Relaxed structures from a DFT study of Al substituting for Mo at the (114)[1-10] symmetric tilt grain boundary in C11b MoSi2

They can include metastable forms and reference structures, such as a clean host or a free molecule. Learned potentials proposed many of the starting structures, and made any amorphous part.

A periodic cell (AlMo47Si96), relaxed in r2SCAN with the first 24 atoms held:
144
Lattice="6.792 -5.9819 0 6.792 5.9819 0 0 0 24.0344" pbc="T T T"
Si 7.597 -3.349 0.242
Si 5.333 2.633 0.242
Si 9.861 2.633 0.242
Mo 2.32 -0.952 0.492
Mo 6.848 -0.952 0.492
Mo 11.376 -0.952 0.492
Si 2.655 1.518 0.981
Si 7.183 1.518 0.981
Si 11.711 1.518 0.981
Si 4.716 -1.73 1.651
Si 9.244 -1.73 1.651
Si 6.98 4.252 1.651
Si 2.054 0.121 22.04
Si 6.582 0.121 22.04
Si 11.11 0.121 22.04
Si 6.552 -2.538 22.349
Si 4.288 3.444 22.349
Si 8.816 3.444 22.349
Mo 6.556 -5.119 22.925
Mo 4.292 0.863 22.925
Mo 8.82 0.863 22.925
Si 4.53 -1.563 23.307
Si 9.058 -1.563 23.307
Si 6.794 4.419 23.307
Mo 7.044 -5.201 2.067
Mo 4.781 0.78 2.068
Mo 9.308 0.781 2.067
Si 6.968 -2.635 2.552
Si 4.706 3.347 2.551
Si 9.233 3.346 2.551
Si 2.489 -0.052 3
Si 7.016 -0.051 3.001
Si 11.544 -0.05 3.001
Mo 4.739 -3.476 3.517
Mo 9.268 -3.478 3.512
Mo 7.003 2.505 3.516
Si 4.745 -0.902 4.046
Si 9.272 -0.9 4.042
Si 7.01 5.08 4.044
Si 7.003 -4.331 4.481
Si 4.74 1.651 4.483
Si 9.267 1.65 4.483
Mo 2.486 -1.775 4.997
Mo 7.016 -1.768 4.994
Mo 11.538 -1.768 4.989
Si 2.483 0.778 5.492
Si 7.004 0.787 5.498
Si 11.541 0.788 5.498
Si 9.275 -2.631 5.947
Si 4.749 -2.619 5.967
Si 7.007 3.363 5.965
Mo 0.223 -0.055 6.465
Mo 4.751 -0.056 6.471
Mo 9.272 -0.054 6.482
Si 7.016 -3.466 6.989
Si 4.744 2.516 6.991
Si 9.278 2.519 6.992
Si 11.543 -0.896 7.448
Si 2.486 -0.904 7.458
Si 6.999 -0.899 7.463
Mo 2.482 1.638 7.951
Mo 6.998 1.645 7.984
Mo 11.557 1.649 7.981
Si 9.263 -1.797 8.377
Si 4.741 -1.739 8.473
Si 7.013 4.24 8.455
Si 7.055 -5.193 8.898
Si 4.74 0.783 8.912
Si 9.271 0.826 8.876
Mo 7.021 -2.609 9.438
Mo 9.265 3.336 9.396
Mo 4.702 3.391 9.395
Si 2.509 -0.14 10.033
Si 6.983 -0.085 10.031
Si 11.692 -0.063 9.974
Si 9.298 -3.515 10.305
Si 7.022 2.562 10.346
Si 4.781 -3.423 10.361
Mo 4.785 -0.865 10.897
Al 9.559 -0.911 10.922
Mo 7.067 5.104 10.881
Si 6.798 -4.439 11.301
Si 4.549 1.586 11.289
Si 9.043 1.602 11.316
Si 8.252 -2.612 12.2
Si 3.769 -2.627 12.309
Si 6.037 3.4 12.286
Mo 11.268 0.919 12.48
Mo 2.228 0.982 12.501
Mo 6.698 1.008 12.532
Si 1.88 -1.505 13.018
Si 6.419 -1.474 13.004
Si 11.023 -1.559 13.198
Si 6.598 -4.268 13.683
Si 4.346 1.722 13.688
Si 8.846 1.718 13.683
Mo 8.833 -0.8 14.046
Mo 4.264 -0.788 14.091
Mo 6.545 5.21 14.11
Si 4.346 -3.352 14.588
Si 8.885 -3.348 14.572
Si 6.614 2.635 14.591
Si 2.056 0.057 15.042
Si 6.573 0.056 15.026
Si 11.1 0.073 15.051
Mo 6.583 -2.496 15.502
Mo 8.848 3.48 15.535
Mo 4.324 3.48 15.565
Si 6.587 -5.075 16.082
Si 4.318 0.906 16.077
Si 8.844 0.905 16.078
Si 4.322 -1.65 16.515
Si 8.849 -1.647 16.506
Si 6.59 4.337 16.529
Mo 2.05 1.777 17.014
Mo 6.582 1.77 17.017
Mo 11.107 1.775 17.017
Si 2.054 -0.783 17.534
Si 6.581 -0.787 17.527
Si 11.11 -0.784 17.539
Si 6.583 -3.359 17.999
Si 4.32 2.617 18.017
Si 8.845 2.625 18.001
Mo 4.316 0.056 18.489
Mo 8.841 0.058 18.485
Mo 13.371 0.061 18.495
Si 4.316 -2.513 19.027
Si 8.845 -2.511 19.026
Si 6.581 3.47 19.03
Si 2.053 0.901 19.495
Si 6.58 0.899 19.495
Si 11.108 0.901 19.495
Mo 2.057 -1.64 19.982
Mo 6.584 -1.64 19.979
Mo 11.112 -1.641 19.986
Si 6.584 -4.234 20.494
Si 4.319 1.745 20.497
Si 8.848 1.747 20.494
Si 4.314 -0.784 20.932
Si 8.842 -0.783 20.932
Si 6.579 5.199 20.934
Mo 4.329 -3.35 21.429
Mo 8.857 -3.35 21.428
Mo 6.593 2.631 21.429

A periodic cell (AlMo47Si96), relaxed in r2SCAN with the first 24 atoms held:
144
Lattice="6.792 -5.9819 0 6.792 5.9819 0 0 0 24.0344" pbc="T T T"
Si 7.597 -3.349 0.242
Si 5.333 2.633 0.242
Si 9.861 2.633 0.242
Mo 2.32 -0.952 0.492
Mo 6.848 -0.952 0.492
Mo 11.376 -0.952 0.492
Si 2.655 1.518 0.981
Si 7.183 1.518 0.981
Si 11.711 1.518 0.981
Si 4.716 -1.73 1.651
Si 9.244 -1.73 1.651
Si 6.98 4.252 1.651
Si 2.054 0.121 22.04
Si 6.582 0.121 22.04
Si 11.11 0.121 22.04
Si 6.552 -2.538 22.349
Si 4.288 3.444 22.349
Si 8.816 3.444 22.349
Mo 6.556 -5.119 22.925
Mo 4.292 0.863 22.925
Mo 8.82 0.863 22.925
Si 4.53 -1.563 23.307
Si 9.058 -1.563 23.307
Si 6.794 4.419 23.307
Mo 7.074 -5.198 2.066
Mo 4.811 0.783 2.064
Mo 9.338 0.783 2.067
Si 6.994 -2.634 2.558
Si 4.73 3.349 2.557
Si 9.258 3.347 2.557
Si 2.522 -0.051 3.005
Si 7.05 -0.051 3.006
Si 11.578 -0.051 3.007
Mo 4.778 -3.477 3.513
Mo 9.306 -3.477 3.51
Mo 7.042 2.505 3.512
Si 4.795 -0.903 4.048
Si 9.321 -0.903 4.049
Si 7.058 5.081 4.051
Si 7.053 -4.332 4.489
Si 4.79 1.649 4.486
Si 9.316 1.649 4.49
Mo 2.542 -1.772 4.994
Mo 7.069 -1.773 4.998
Mo 4.806 4.21 4.996
Si 2.547 0.786 5.498
Si 7.074 0.783 5.504
Si 11.6 0.784 5.506
Si 4.813 -2.628 5.974
Si 9.341 -2.627 5.971
Si 7.078 3.358 5.973
Mo 0.297 -0.055 6.473
Mo 4.822 -0.06 6.467
Mo 9.348 -0.062 6.473
Si 7.091 -3.476 7.005
Si 4.835 2.511 6.993
Si 9.355 2.506 7.003
Si 2.567 -0.908 7.454
Si 7.091 -0.902 7.476
Si 11.625 -0.894 7.47
Mo 2.581 1.638 7.961
Mo 7.099 1.643 7.964
Mo 11.623 1.64 7.969
Si 4.843 -1.761 8.464
Si 9.355 -1.751 8.459
Si 7.11 4.245 8.467
Si 7.116 -5.188 8.926
Si 4.873 0.774 8.892
Si 9.374 0.768 8.914
Mo 7.091 -2.638 9.442
Mo 4.852 3.369 9.418
Mo 9.348 3.353 9.42
Si 2.637 -0.144 9.944
Si 7.138 -0.11 10.049
Si 11.653 -0.107 10.054
Si 4.822 -3.455 10.346
Si 9.442 -3.422 10.304
Si 7.125 2.535 10.341
Mo 4.929 -0.894 10.897
Mo 9.43 -0.911 10.886
Mo 7.219 5.142 10.915
Si 4.654 1.563 11.246
Si 9.089 1.527 11.297
Si 6.759 -4.438 11.354
Si 8.132 -2.629 12.094
Si 3.711 -2.57 12.222
Si 6.043 3.432 12.214
Al 2.352 0.79 12.38
Mo 6.714 0.998 12.54
Mo 11.215 0.984 12.544
Si 6.334 -1.455 13.038
Si 10.89 -1.526 13.022
Si 8.579 4.392 13.074
Si 4.352 1.777 13.612
Si 6.503 -4.272 13.728
Si 8.835 1.736 13.666
Mo 8.706 -0.819 14.051
Mo 4.153 -0.749 14.054
Mo 6.408 5.175 14.11
Si 4.277 -3.334 14.562
Si 8.781 -3.342 14.563
Si 6.553 2.628 14.57
Si 1.922 0.055 15.04
Si 6.508 0.07 15.032
Si 11.001 0.059 15.034
Mo 6.502 -2.487 15.51
Mo 4.243 3.478 15.52
Mo 8.783 3.487 15.538
Si 6.491 -5.089 16.098
Si 4.237 0.917 16.051
Si 8.776 0.903 16.062
Si 8.789 -1.65 16.494
Si 4.242 -1.639 16.508
Si 6.508 4.329 16.52
Mo 8.769 -4.208 17.012
Mo 6.517 1.771 17.012
Mo 11.041 1.778 17.016
Si 1.994 -0.779 17.528
Si 6.522 -0.78 17.525
Si 11.05 -0.785 17.527
Si 6.522 -3.357 18
Si 4.265 2.624 17.994
Si 8.792 2.622 18
Mo 4.265 0.063 18.484
Mo 8.794 0.056 18.483
Mo 13.321 0.057 18.499
Si 4.274 -2.51 19.023
Si 8.803 -2.513 19.022
Si 6.539 3.469 19.025
Si 2.013 0.903 19.492
Si 6.543 0.9 19.49
Si 11.068 0.9 19.492
Mo 2.025 -1.64 19.982
Mo 6.553 -1.641 19.979
Mo 11.08 -1.641 19.981
Si 6.558 -4.234 20.494
Si 4.293 1.748 20.491
Si 8.822 1.746 20.492
Si 4.292 -0.782 20.929
Si 8.822 -0.784 20.93
Si 6.556 5.198 20.934
Mo 4.311 -3.349 21.431
Mo 8.839 -3.349 21.432
Mo 6.576 2.631 21.431

A periodic cell (AlMo47Si96), relaxed in r2SCAN with the first 24 atoms held:
144
Lattice="6.792 -5.9819 0 6.792 5.9819 0 0 0 24.0344" pbc="T T T"
Si 7.597 -3.349 0.242
Si 5.333 2.633 0.242
Si 9.861 2.633 0.242
Mo 2.32 -0.952 0.492
Mo 6.848 -0.952 0.492
Mo 11.376 -0.952 0.492
Si 2.655 1.518 0.981
Si 7.183 1.518 0.981
Si 11.711 1.518 0.981
Si 4.716 -1.73 1.651
Si 9.244 -1.73 1.651
Si 6.98 4.252 1.651
Si 2.054 0.121 22.04
Si 6.582 0.121 22.04
Si 11.11 0.121 22.04
Si 6.552 -2.538 22.349
Si 4.288 3.444 22.349
Si 8.816 3.444 22.349
Mo 6.556 -5.119 22.925
Mo 4.292 0.863 22.925
Mo 8.82 0.863 22.925
Si 4.53 -1.563 23.307
Si 9.058 -1.563 23.307
Si 6.794 4.419 23.307
Mo 7.052 -5.203 2.065
Mo 4.789 0.779 2.064
Mo 9.317 0.779 2.066
Si 6.976 -2.638 2.557
Si 4.713 3.344 2.557
Si 9.241 3.344 2.555
Si 2.498 -0.054 3.005
Si 7.026 -0.054 3.007
Si 11.553 -0.054 3.007
Mo 4.75 -3.481 3.511
Mo 9.278 -3.48 3.512
Mo 7.015 2.501 3.511
Si 4.759 -0.907 4.048
Si 7.022 5.075 4.049
Si 9.287 -0.908 4.051
Si 7.017 -4.337 4.488
Si 4.754 1.645 4.488
Si 9.282 1.644 4.488
Mo 2.501 -1.779 4.992
Mo 7.03 -1.777 4.996
Mo 11.556 -1.777 4.997
Si 2.501 0.777 5.501
Si 7.028 0.778 5.503
Si 11.555 0.778 5.506
Si 4.765 -2.632 5.971
Si 9.293 -2.632 5.975
Si 7.03 3.349 5.971
Mo 0.242 -0.066 6.469
Mo 4.772 -0.064 6.466
Mo 9.296 -0.068 6.482
Si 7.034 -3.483 7.002
Si 4.774 2.504 7.003
Si 9.299 2.503 6.995
Si 2.51 -0.907 7.463
Si 7.033 -0.91 7.471
Si 11.565 -0.909 7.475
Mo 2.507 1.635 7.963
Mo 7.034 1.629 7.961
Mo 11.563 1.631 7.961
Si 4.772 -1.756 8.456
Si 9.302 -1.758 8.48
Si 7.037 4.219 8.458
Si 7.049 -5.216 8.905
Si 4.782 0.774 8.902
Si 9.308 0.774 8.908
Mo 7.029 -2.642 9.439
Mo 4.769 3.342 9.432
Mo 9.293 3.341 9.393
Si 2.518 -0.128 10.028
Si 7.048 -0.122 10.028
Si 11.56 -0.138 10.042
Si 9.363 -3.479 10.312
Si 4.775 -3.447 10.331
Si 7.09 2.514 10.329
Mo 4.816 -0.878 10.873
Mo 7.096 5.071 10.883
Mo 9.314 -0.889 10.957
Si 6.723 -4.52 11.268
Si 4.557 1.535 11.307
Si 9.124 1.56 11.267
Si 8.042 -2.68 12.039
Si 5.981 3.329 12.214
Si 3.8 -2.586 12.274
Mo 6.821 0.903 12.522
Mo 2.133 0.985 12.542
Mo 11.282 1.009 12.528
Si 6.26 -1.537 12.934
Si 1.86 -1.518 12.984
Si 10.908 -1.49 13.003
Si 8.897 1.861 13.608
Si 6.6 -4.272 13.682
Si 4.277 1.748 13.666
Al 8.637 -0.75 13.975
Mo 4.213 -0.777 14.103
Mo 6.514 5.19 14.075
Si 6.597 2.633 14.546
Si 8.832 -3.379 14.582
Si 4.346 -3.33 14.567
Si 2 0.049 15.026
Si 6.431 0.073 15.014
Si 11.118 0.079 14.999
Mo 6.596 -2.46 15.521
Mo 4.277 3.515 15.497
Mo 8.823 3.484 15.535
Si 6.567 -5.08 16.071
Si 4.268 0.916 16.071
Si 8.838 0.953 16.078
Si 4.3 -1.63 16.512
Si 6.567 4.345 16.498
Si 8.831 -1.681 16.576
Mo 2.029 1.779 17.01
Mo 6.547 1.782 16.985
Mo 11.103 1.789 16.991
Si 2.035 -0.779 17.532
Si 6.562 -0.771 17.526
Si 11.102 -0.775 17.518
Si 6.568 -3.348 17.994
Si 4.303 2.63 18
Si 8.83 2.636 17.992
Mo 4.298 0.066 18.488
Mo 8.832 0.071 18.47
Mo 13.356 0.065 18.483
Si 4.307 -2.504 19.023
Si 8.833 -2.509 19.032
Si 6.568 3.477 19.019
Si 2.042 0.899 19.497
Si 6.565 0.905 19.492
Si 11.102 0.905 19.493
Mo 2.046 -1.64 19.975
Mo 6.577 -1.633 19.976
Mo 11.101 -1.634 19.976
Si 6.577 -4.231 20.492
Si 4.313 1.75 20.494
Si 8.841 1.75 20.491
Si 4.308 -0.781 20.932
Si 8.837 -0.778 20.93
Si 6.572 5.2 20.931
Mo 4.325 -3.349 21.42
Mo 8.852 -3.348 21.423
Mo 6.588 2.634 21.419

A periodic cell (AlMo47Si96), relaxed in r2SCAN with the first 24 atoms held:
144
Lattice="6.792 -5.9819 0 6.792 5.9819 0 0 0 24.0344" pbc="T T T"
Si 7.597 -3.349 0.242
Si 5.333 2.633 0.242
Si 9.861 2.633 0.242
Mo 2.32 -0.952 0.492
Mo 6.848 -0.952 0.492
Mo 11.376 -0.952 0.492
Si 2.655 1.518 0.981
Si 7.183 1.518 0.981
Si 11.711 1.518 0.981
Si 4.716 -1.73 1.651
Si 9.244 -1.73 1.651
Si 6.98 4.252 1.651
Si 2.054 0.121 22.04
Si 6.582 0.121 22.04
Si 11.11 0.121 22.04
Si 6.552 -2.538 22.349
Si 4.288 3.444 22.349
Si 8.816 3.444 22.349
Mo 6.556 -5.119 22.925
Mo 4.292 0.863 22.925
Mo 8.82 0.863 22.925
Si 4.53 -1.563 23.307
Si 9.058 -1.563 23.307
Si 6.794 4.419 23.307
Mo 7.042 -5.201 2.067
Mo 4.777 0.78 2.07
Mo 9.305 0.78 2.069
Si 6.968 -2.632 2.554
Si 4.704 3.347 2.553
Si 9.231 3.347 2.553
Si 11.542 -0.05 3
Si 2.485 -0.049 3.002
Si 7.013 -0.05 3.003
Mo 4.738 -3.474 3.513
Mo 9.262 -3.472 3.517
Mo 7 2.502 3.517
Si 4.735 -0.901 4.045
Si 9.274 -0.901 4.047
Si 7.005 5.077 4.044
Si 6.999 -4.329 4.479
Si 4.735 1.653 4.485
Si 9.266 1.653 4.484
Mo 2.482 -1.769 4.99
Mo 7.006 -1.765 5.01
Mo 11.537 -1.772 4.992
Si 2.475 0.789 5.497
Si 7.008 0.795 5.507
Si 11.534 0.785 5.49
Si 4.734 -2.627 5.967
Si 9.274 -2.624 5.972
Si 7.008 3.356 5.964
Mo 0.22 -0.056 6.461
Mo 9.284 -0.053 6.481
Mo 4.733 -0.049 6.483
Si 6.998 -3.51 6.962
Si 4.751 2.518 6.997
Si 9.266 2.519 6.994
Si 7.012 -0.874 7.438
Si 2.464 -0.896 7.459
Si 11.556 -0.898 7.458
Mo 7.009 1.633 7.97
Mo 2.446 1.671 7.989
Mo 11.546 1.656 7.96
Si 4.659 -1.753 8.449
Si 9.351 -1.744 8.456
Si 7.01 4.233 8.459
Si 7.001 -5.221 8.896
Si 4.76 0.784 8.918
Si 9.275 0.789 8.92
Mo 9.253 3.35 9.391
Mo 4.754 3.352 9.386
Al 6.99 -2.499 9.573
Si 2.502 -0.119 10.02
Si 11.556 -0.125 10.02
Si 7.037 0.008 10.102
Si 4.729 -3.467 10.342
Si 9.4 -3.438 10.373
Si 7.043 2.575 10.356
Mo 4.8 -0.895 10.854
Mo 9.317 -0.881 10.872
Mo 7.054 5.122 10.868
Si 6.789 -4.437 11.34
Si 4.579 1.554 11.302
Si 9.073 1.575 11.297
Si 3.756 -2.616 12.293
Si 8.316 -2.639 12.312
Si 6.053 3.383 12.308
Mo 2.232 0.956 12.497
Mo 6.723 0.971 12.529
Mo 11.271 0.956 12.504
Si 1.878 -1.525 13.018
Si 6.425 -1.521 12.975
Si 10.945 -1.529 13.017
Si 6.598 -4.282 13.718
Si 4.343 1.72 13.683
Si 8.87 1.721 13.683
Mo 4.292 -0.789 14.079
Mo 8.818 -0.787 14.09
Mo 6.546 5.193 14.103
Si 4.357 -3.352 14.58
Si 8.89 -3.359 14.586
Si 6.622 2.63 14.592
Si 2.055 0.045 15.031
Si 6.581 0.044 15.031
Si 11.102 0.044 15.035
Mo 6.59 -2.506 15.527
Mo 4.324 3.474 15.538
Mo 8.855 3.478 15.538
Si 6.586 -5.088 16.085
Si 4.326 0.899 16.074
Si 8.848 0.899 16.076
Si 4.329 -1.653 16.511
Si 8.855 -1.651 16.513
Si 6.591 4.328 16.521
Mo 2.055 1.768 17.016
Mo 6.582 1.768 17.02
Mo 11.11 1.769 17.016
Si 2.059 -0.788 17.529
Si 6.585 -0.788 17.528
Si 11.112 -0.788 17.531
Si 6.585 -3.361 17.996
Si 4.321 2.621 18
Si 8.849 2.622 17.999
Mo 4.318 0.055 18.491
Mo 8.845 0.055 18.492
Mo 13.373 0.055 18.495
Si 4.319 -2.516 19.024
Si 8.847 -2.515 19.025
Si 6.583 3.466 19.027
Si 2.055 0.898 19.493
Si 6.583 0.898 19.494
Si 11.11 0.898 19.494
Mo 2.058 -1.643 19.985
Mo 6.586 -1.643 19.982
Mo 11.113 -1.643 19.984
Si 6.585 -4.236 20.492
Si 4.321 1.745 20.493
Si 8.849 1.746 20.493
Si 4.316 -0.785 20.931
Si 8.843 -0.785 20.931
Si 6.579 5.197 20.932
Mo 4.33 -3.351 21.43
Mo 8.857 -3.351 21.431
Mo 6.593 2.631 21.431

A periodic cell (AlMo47Si96), relaxed in r2SCAN with the first 24 atoms held:
144
Lattice="6.792 -5.9819 0 6.792 5.9819 0 0 0 24.0344" pbc="T T T"
Si 7.597 -3.349 0.242
Si 5.333 2.633 0.242
Si 9.861 2.633 0.242
Mo 2.32 -0.952 0.492
Mo 6.848 -0.952 0.492
Mo 11.376 -0.952 0.492
Si 2.655 1.518 0.981
Si 7.183 1.518 0.981
Si 11.711 1.518 0.981
Si 4.716 -1.73 1.651
Si 9.244 -1.73 1.651
Si 6.98 4.252 1.651
Si 2.054 0.121 22.04
Si 6.582 0.121 22.04
Si 11.11 0.121 22.04
Si 6.552 -2.538 22.349
Si 4.288 3.444 22.349
Si 8.816 3.444 22.349
Mo 6.556 -5.119 22.925
Mo 4.292 0.863 22.925
Mo 8.82 0.863 22.925
Si 4.53 -1.563 23.307
Si 9.058 -1.563 23.307
Si 6.794 4.419 23.307
Mo 7.038 -5.202 2.059
Mo 4.774 0.78 2.059
Mo 9.302 0.78 2.06
Si 6.963 -2.636 2.553
Si 4.699 3.346 2.554
Si 9.227 3.346 2.553
Si 7.007 -0.05 3.005
Si 11.535 -0.05 3.005
Si 2.479 -0.049 3.006
Mo 4.729 -3.477 3.507
Mo 9.257 -3.476 3.508
Mo 6.994 2.505 3.507
Si 4.732 -0.902 4.044
Si 9.26 -0.902 4.047
Si 6.996 5.08 4.046
Si 6.991 -4.332 4.484
Si 4.726 1.651 4.484
Si 9.255 1.65 4.485
Mo 2.471 -1.771 4.987
Mo 6.998 -1.771 4.985
Mo 11.526 -1.77 4.988
Si 2.465 0.79 5.503
Si 6.994 0.787 5.499
Si 11.521 0.785 5.5
Si 4.729 -2.624 5.965
Si 9.257 -2.622 5.97
Si 6.993 3.36 5.967
Mo 0.201 -0.056 6.462
Mo 4.73 -0.055 6.458
Mo 9.258 -0.055 6.467
Si 6.99 -3.467 6.993
Si 4.726 2.519 6.997
Si 9.257 2.514 6.994
Si 2.463 -0.896 7.46
Si 6.991 -0.898 7.457
Si 11.516 -0.897 7.467
Mo 2.456 1.645 7.961
Mo 6.989 1.646 7.954
Mo 11.511 1.641 7.958
Si 4.719 -1.75 8.444
Si 9.247 -1.752 8.47
Si 6.983 4.233 8.459
Si 6.989 -5.201 8.892
Si 4.725 0.796 8.888
Si 9.255 0.786 8.906
Mo 6.974 -2.63 9.389
Mo 4.706 3.358 9.402
Mo 9.244 3.353 9.4
Si 2.443 -0.108 10.008
Si 6.989 -0.115 9.989
Si 11.505 -0.122 10.028
Si 4.763 -3.447 10.327
Si 7.017 2.548 10.326
Si 9.25 -3.42 10.366
Mo 4.747 -0.855 10.851
Mo 9.246 -0.877 10.929
Mo 7.013 5.111 10.887
Si 6.811 -4.426 11.248
Si 4.516 1.569 11.258
Si 9.055 1.569 11.276
Si 3.722 -2.609 12.234
Si 6.016 3.359 12.274
Si 8.271 -2.624 12.403
Mo 2.198 0.96 12.539
Mo 6.739 0.966 12.492
Mo 11.246 0.969 12.53
Si 6.32 -1.485 12.706
Si 1.85 -1.528 12.973
Si 10.941 -1.525 12.976
Si 6.607 -4.293 13.65
Si 4.366 1.725 13.65
Si 8.873 1.718 13.664
Mo 4.332 -0.806 14.083
Mo 8.859 -0.771 14.129
Mo 6.548 5.201 14.107
Si 4.308 -3.343 14.549
Si 8.981 -3.37 14.586
Si 6.63 2.645 14.563
Si 6.596 0.099 14.945
Si 2.05 0.04 15.023
Si 11.108 0.045 15.034
Al 6.628 -2.468 15.498
Mo 4.353 3.47 15.543
Mo 8.853 3.488 15.529
Si 6.595 -5.121 16.088
Si 4.349 0.903 16.051
Si 8.854 0.911 16.058
Si 4.262 -1.647 16.514
Si 8.951 -1.64 16.521
Si 6.602 4.324 16.515
Mo 2.049 1.786 17.004
Mo 6.596 1.76 17.002
Mo 11.143 1.791 16.996
Si 2.053 -0.787 17.53
Si 6.591 -0.76 17.548
Si 11.142 -0.786 17.536
Si 6.597 -3.409 18.048
Si 4.337 2.626 17.996
Si 8.854 2.628 17.991
Mo 4.315 0.063 18.469
Mo 8.868 0.062 18.475
Mo 13.382 0.051 18.498
Si 4.321 -2.517 19.024
Si 8.861 -2.517 19.026
Si 6.591 3.461 19.027
Si 2.062 0.895 19.504
Si 6.591 0.903 19.487
Si 11.12 0.898 19.5
Mo 2.066 -1.642 19.978
Mo 6.592 -1.638 19.965
Mo 11.12 -1.643 19.98
Si 6.59 -4.239 20.505
Si 4.325 1.748 20.495
Si 8.855 1.747 20.496
Si 4.315 -0.784 20.933
Si 8.852 -0.783 20.933
Si 6.583 5.191 20.936
Mo 4.335 -3.349 21.422
Mo 8.86 -3.349 21.422
Mo 6.598 2.626 21.419

A slab (AlMo47Si96, net moment 1.9 μB), relaxed in r2SCAN with the first 24 atoms held:
144
Lattice="6.792 -5.9819 0 6.792 5.9819 0 0 0 35.92" pbc="T T F"
Si 2.052 0.13 16.226
Si 6.58 0.13 16.226
Si 11.108 0.13 16.226
Si 6.548 -2.53 16.537
Si 4.284 3.452 16.537
Si 8.812 3.452 16.537
Mo 6.553 -5.111 17.121
Mo 4.289 0.871 17.121
Mo 8.817 0.871 17.121
Si 4.532 -1.551 17.494
Si 9.06 -1.551 17.494
Si 6.796 4.431 17.494
Si 7.612 -3.339 18.455
Si 5.348 2.643 18.455
Si 9.876 2.643 18.455
Mo 2.321 -0.945 18.718
Mo 6.849 -0.945 18.718
Mo 11.377 -0.945 18.718
Si 2.659 1.523 19.21
Si 7.187 1.523 19.21
Si 11.715 1.523 19.21
Si 4.719 -1.729 19.872
Si 9.247 -1.729 19.872
Si 6.983 4.253 19.872
Si 8.883 -2.489 6.181
Si 4.182 -2.678 6.429
Si 6.772 3.296 6.427
Al 2.051 0.93 6.918
Mo 6.602 0.91 6.878
Mo 11.079 0.913 6.878
Si 2.059 -1.645 7.246
Si 6.643 -1.634 7.24
Si 11.054 -1.631 7.248
Si 6.447 -4.174 7.667
Si 8.842 1.713 7.662
Si 4.443 1.808 7.663
Mo 4.293 -0.79 8.224
Mo 6.6 5.192 8.222
Mo 8.845 -0.828 8.301
Si 4.29 -3.388 8.781
Si 8.845 -3.312 8.792
Si 6.596 2.594 8.78
Si 6.587 0.049 9.23
Si 11.1 0.05 9.232
Si 2.05 0.048 9.302
Mo 6.566 -2.511 9.714
Mo 4.327 3.47 9.717
Mo 8.842 3.494 9.707
Si 6.582 -5.049 10.208
Si 4.312 0.933 10.21
Si 8.842 0.926 10.209
Si 4.315 -1.635 10.675
Si 8.842 -1.646 10.71
Si 6.578 4.348 10.675
Mo 2.052 1.779 11.231
Mo 6.582 1.773 11.221
Mo 11.105 1.773 11.221
Si 2.051 -0.782 11.72
Si 6.574 -0.784 11.71
Si 11.111 -0.784 11.71
Si 6.572 -3.361 12.188
Si 4.324 2.621 12.189
Si 8.844 2.618 12.182
Mo 4.315 0.062 12.677
Mo 8.842 0.059 12.677
Mo 13.37 0.062 12.677
Si 4.314 -2.506 13.207
Si 8.842 -2.51 13.217
Si 6.578 3.476 13.207
Si 2.05 0.911 13.68
Si 6.578 0.906 13.679
Si 11.105 0.906 13.679
Mo 2.054 -1.633 14.176
Mo 6.58 -1.634 14.177
Mo 11.11 -1.635 14.177
Si 6.581 -4.228 14.68
Si 4.317 1.754 14.681
Si 8.845 1.755 14.679
Si 4.311 -0.774 15.113
Si 8.839 -0.774 15.115
Si 6.575 5.208 15.113
Mo 4.326 -3.342 15.623
Mo 8.854 -3.342 15.63
Mo 6.59 2.641 15.623
Mo 7.046 -5.198 20.284
Mo 4.782 0.784 20.284
Mo 9.309 0.784 20.284
Si 6.971 -2.633 20.782
Si 4.707 3.349 20.782
Si 9.235 3.349 20.782
Si 2.488 -0.047 21.236
Si 7.016 -0.047 21.236
Si 11.544 -0.047 21.236
Mo 4.738 -3.473 21.734
Mo 9.266 -3.473 21.734
Mo 7.002 2.509 21.734
Si 4.746 -0.902 22.273
Si 9.274 -0.902 22.273
Si 7.01 5.08 22.273
Si 7.003 -4.332 22.712
Si 4.739 1.65 22.712
Si 9.267 1.65 22.712
Mo 2.486 -1.769 23.214
Mo 7.014 -1.769 23.214
Mo 11.542 -1.769 23.214
Si 2.48 0.79 23.738
Si 7.008 0.79 23.737
Si 11.536 0.79 23.737
Si 4.748 -2.625 24.199
Si 9.276 -2.625 24.199
Si 7.012 3.357 24.199
Mo 0.217 -0.057 24.69
Mo 4.745 -0.057 24.69
Mo 9.273 -0.057 24.69
Si 7.013 -3.47 25.228
Si 4.749 2.512 25.228
Si 9.277 2.512 25.228
Si 2.482 -0.901 25.708
Si 7.01 -0.901 25.708
Si 11.538 -0.901 25.708
Mo 2.482 1.649 26.192
Mo 7.01 1.649 26.192
Mo 11.538 1.649 26.192
Si 4.745 -1.772 26.679
Si 9.273 -1.772 26.679
Si 7.009 4.21 26.679
Si 7.031 -5.211 27.121
Si 4.767 0.771 27.121
Si 9.295 0.771 27.121
Mo 7.006 -2.631 27.639
Mo 4.742 3.351 27.639
Mo 9.27 3.351 27.639
Si 2.47 -0.079 28.255
Si 6.998 -0.079 28.255
Si 11.526 -0.079 28.255
Si 4.682 -3.392 28.65
Si 9.21 -3.392 28.65
Si 6.946 2.59 28.65
Mo 4.743 -0.885 29.03
Mo 9.27 -0.886 29.03
Mo 7.007 5.096 29.03
Si 6.708 -4.49 29.422
Si 4.444 1.492 29.422
Si 8.972 1.492 29.422
